Relaxed surfaces of Bi4Si3O12 (I-43d)

Miller indices refer to the conventional cell with roughly a = 10.3 Å. A slab's termination, or an adsorbate's site, needn't be the most stable one. Unless it was free, the lattice is the bulk crystal's, which may come from another functional.

A (110) slab (8 Bi, 24 O and 6 Si atoms), relaxed in r2SCAN with the first 16 atoms held:
38
Lattice="8.9299 0 0 -2.9766 8.4192 0 0 0 22.9168" pbc="T T F"
O 7.648 3.585 10.06
Bi -0.499 5.608 10.235
O 5.296 0.166 10.323
O 3.549 2.136 10.347
Si 3.721 0.526 10.547
O 8.013 1.127 10.93
O 1.695 4.363 10.876
Bi 5.454 3.517 11.458
Bi 3.966 7.727 11.458
O 3.183 0.153 12.041
O 6.525 5.336 11.987
Si 2.232 4.736 12.37
O 3.808 4.375 12.594
O 2.06 6.346 12.57
Bi 0.989 1.399 12.681
O 6.16 7.795 12.857
O 4.521 6.269 7.314
Bi 3.427 8.119 8.004
O 7.363 1.514 8.335
Si 5.282 5.917 8.72
O -2.043 5.888 8.796
Bi 2.513 3.463 9.127
O 0.845 2.191 9.255
O 4.739 7.342 9.456
Si -0.723 2.107 9.608
O 4.582 4.703 9.578
O -0.045 7.918 9.594
O 6.071 0.494 13.339
O 1.443 3.708 13.323
Si -2.212 6.317 13.309
O 6.227 3.132 13.461
O -0.643 6.401 13.662
Bi 1.025 7.673 13.79
O -0.555 1.678 14.121
Si 6.77 1.707 14.196
O 5.874 5.723 14.582
Bi 4.916 3.91 14.913
O 6.01 2.06 15.602

A (110) slab (8 Bi, 24 O and 6 Si atoms), relaxed in r2SCAN with the first 22 atoms held:
38
Lattice="8.9299 0 0 -2.9766 8.4192 0 0 0 22.9168" pbc="T T F"
O 4.521 6.269 6.064
Bi 3.427 8.119 6.754
O 7.363 1.514 7.085
O -2.043 5.888 7.546
Si 5.282 5.917 7.47
Bi 2.513 3.463 7.877
O 0.845 2.191 8.005
O 4.739 7.342 8.206
O 4.582 4.703 8.328
O -0.045 7.918 8.344
Si -0.723 2.107 8.358
O 7.648 3.585 8.81
Bi -0.499 5.608 8.985
O 5.296 0.166 9.073
O 3.549 2.136 9.097
Si 3.721 0.526 9.297
O 1.695 4.363 9.626
O 8.013 1.127 9.68
Bi 5.454 3.517 10.208
Bi 3.966 7.727 10.208
O 6.525 5.336 10.737
O 3.183 0.153 10.791
Si 2.147 4.548 11.218
Bi 0.599 1.47 11.477
O 3.768 4.235 11.459
O 1.971 6.153 11.488
O 5.974 7.719 11.63
O 5.974 0.481 11.992
O 1.313 3.545 12.129
Si 6.612 6.29 12.098
O 6.126 3.126 12.255
O -0.775 6.441 12.504
Bi 0.947 7.651 12.537
O 8.148 1.642 13.021
Si 6.534 1.661 12.971
O 5.739 5.667 13.331
Bi 4.7 3.898 13.633
O 5.651 1.915 14.304

A (110) slab with OH added as an adsorbate (8 Bi, 1 H, 25 O and 6 Si atoms, net moment 1 μB), relaxed in r2SCAN with the first 22 atoms held:
40
Lattice="8.9299 0 0 -2.9766 8.4192 0 0 0 22.9168" pbc="T T F"
O 4.521 6.269 6.064
Bi 3.427 8.119 6.754
O 7.363 1.514 7.085
O -2.043 5.888 7.546
Si 5.282 5.917 7.47
Bi 2.513 3.463 7.877
O 0.845 2.191 8.005
O 4.739 7.342 8.206
O 4.582 4.703 8.328
O -0.045 7.918 8.344
Si -0.723 2.107 8.358
O 7.648 3.585 8.81
Bi -0.499 5.608 8.985
O 5.296 0.166 9.073
O 3.549 2.136 9.097
Si 3.721 0.526 9.297
O 1.695 4.363 9.626
O 8.013 1.127 9.68
Bi 5.454 3.517 10.208
Bi 3.966 7.727 10.208
O 6.525 5.336 10.737
O 3.183 0.153 10.791
Si 2.14 4.575 11.202
O 3.731 4.157 11.47
O 1.986 6.152 11.509
O 5.983 7.715 11.612
Bi 0.732 1.45 11.734
O 6.007 0.481 12.001
O 1.216 3.601 12.103
Si 6.619 6.271 12.106
O 6.152 3.12 12.264
O -0.768 6.403 12.504
Bi 0.881 7.724 12.605
Si 6.55 1.655 12.99
O 8.158 1.612 13.171
O 2.156 0.985 13.3
O 5.71 5.657 13.31
Bi 4.682 3.859 13.629
H 1.68 0.88 14.135
O 5.639 1.908 14.309

A (110) slab with OH added as an adsorbate (8 Bi, 1 H, 25 O and 6 Si atoms, net moment 1 μB), relaxed in r2SCAN with the first 22 atoms held:
40
Lattice="8.9299 0 0 -2.9766 8.4192 0 0 0 22.9168" pbc="T T F"
O 4.521 6.269 6.064
Bi 3.427 8.119 6.754
O 7.363 1.514 7.085
O -2.043 5.888 7.546
Si 5.282 5.917 7.47
Bi 2.513 3.463 7.877
O 0.845 2.191 8.005
O 4.739 7.342 8.206
O 4.582 4.703 8.328
O -0.045 7.918 8.344
Si -0.723 2.107 8.358
O 7.648 3.585 8.81
Bi -0.499 5.608 8.985
O 5.296 0.166 9.073
O 3.549 2.136 9.097
Si 3.721 0.526 9.297
O 1.695 4.363 9.626
O 8.013 1.127 9.68
Bi 5.454 3.517 10.208
Bi 3.966 7.727 10.208
O 6.525 5.336 10.737
O 3.183 0.153 10.791
Si 2.295 4.621 11.149
O 3.901 4.595 11.125
Bi 0.744 1.507 11.29
O 1.88 6.188 11.419
O 6.067 7.78 11.539
O 6.041 0.422 12.047
O 1.664 3.501 12.11
Si 6.607 6.326 12.063
O 5.97 3.059 12.387
O -0.799 6.425 12.56
Bi 0.936 7.638 12.553
O 8.266 1.791 12.758
Si 6.668 1.635 12.919
O 5.597 5.818 13.239
H 2.9 3.572 13.447
O 3.423 3.503 14.279
Bi 5.419 3.929 14.274
O 6.157 1.735 14.466

A (110) slab (8 Bi, 24 O and 6 Si atoms), relaxed in HSE06+D4 with the first 22 atoms held:
38
Lattice="8.9299 0 0 -2.9766 8.4192 0 0 0 22.9168" pbc="T T F"
O 4.521 6.269 6.064
Bi 3.427 8.119 6.754
O 7.363 1.514 7.085
O -2.043 5.888 7.546
Si 5.282 5.917 7.47
Bi 2.513 3.463 7.877
O 0.845 2.191 8.005
O 4.739 7.342 8.206
O 4.582 4.703 8.328
O -0.045 7.918 8.344
Si -0.723 2.107 8.358
O 7.648 3.585 8.81
Bi -0.499 5.608 8.985
O 5.296 0.166 9.073
O 3.549 2.136 9.097
Si 3.721 0.526 9.297
O 1.695 4.363 9.626
O 8.013 1.127 9.68
Bi 5.454 3.517 10.208
Bi 3.966 7.727 10.208
O 6.525 5.336 10.737
O 3.183 0.153 10.791
Si 2.153 4.535 11.212
O 3.774 4.229 11.447
Bi 0.596 1.457 11.457
O 1.973 6.137 11.487
O 5.966 7.715 11.617
O 5.974 0.477 11.971
O 1.328 3.518 12.108
Si 6.609 6.291 12.087
O 6.118 3.117 12.233
O -0.78 6.453 12.49
Bi 0.947 7.635 12.511
Si 6.531 1.656 12.946
O 8.143 1.64 12.981
O 5.742 5.655 13.316
Bi 4.708 3.893 13.604
O 5.651 1.918 14.275

A (110) slab with OH added as an adsorbate (8 Bi, 1 H, 25 O and 6 Si atoms, net moment 1 μB), relaxed in HSE06+D4 with the first 22 atoms held:
40
Lattice="8.9299 0 0 -2.9766 8.4192 0 0 0 22.9168" pbc="T T F"
O 4.521 6.269 6.064
Bi 3.427 8.119 6.754
O 7.363 1.514 7.085
O -2.043 5.888 7.546
Si 5.282 5.917 7.47
Bi 2.513 3.463 7.877
O 0.845 2.191 8.005
O 4.739 7.342 8.206
O 4.582 4.703 8.328
O -0.045 7.918 8.344
Si -0.723 2.107 8.358
O 7.648 3.585 8.81
Bi -0.499 5.608 8.985
O 5.296 0.166 9.073
O 3.549 2.136 9.097
Si 3.721 0.526 9.297
O 1.695 4.363 9.626
O 8.013 1.127 9.68
Bi 5.454 3.517 10.208
Bi 3.966 7.727 10.208
O 6.525 5.336 10.737
O 3.183 0.153 10.791
Si 2.144 4.543 11.192
O 3.725 4.12 11.477
O 1.978 6.099 11.555
O 6.025 7.73 11.596
Bi 0.718 1.407 11.717
O 6.006 0.489 11.972
O 1.201 3.535 12.062
Si 6.64 6.27 12.092
O 6.162 3.124 12.245
O -0.751 6.383 12.49
Bi 0.882 7.699 12.576
Si 6.547 1.653 12.96
O 8.156 1.596 13.126
O 2.109 0.952 13.273
O 5.716 5.671 13.289
Bi 4.711 3.867 13.607
H 1.619 0.85 14.096
O 5.651 1.921 14.281
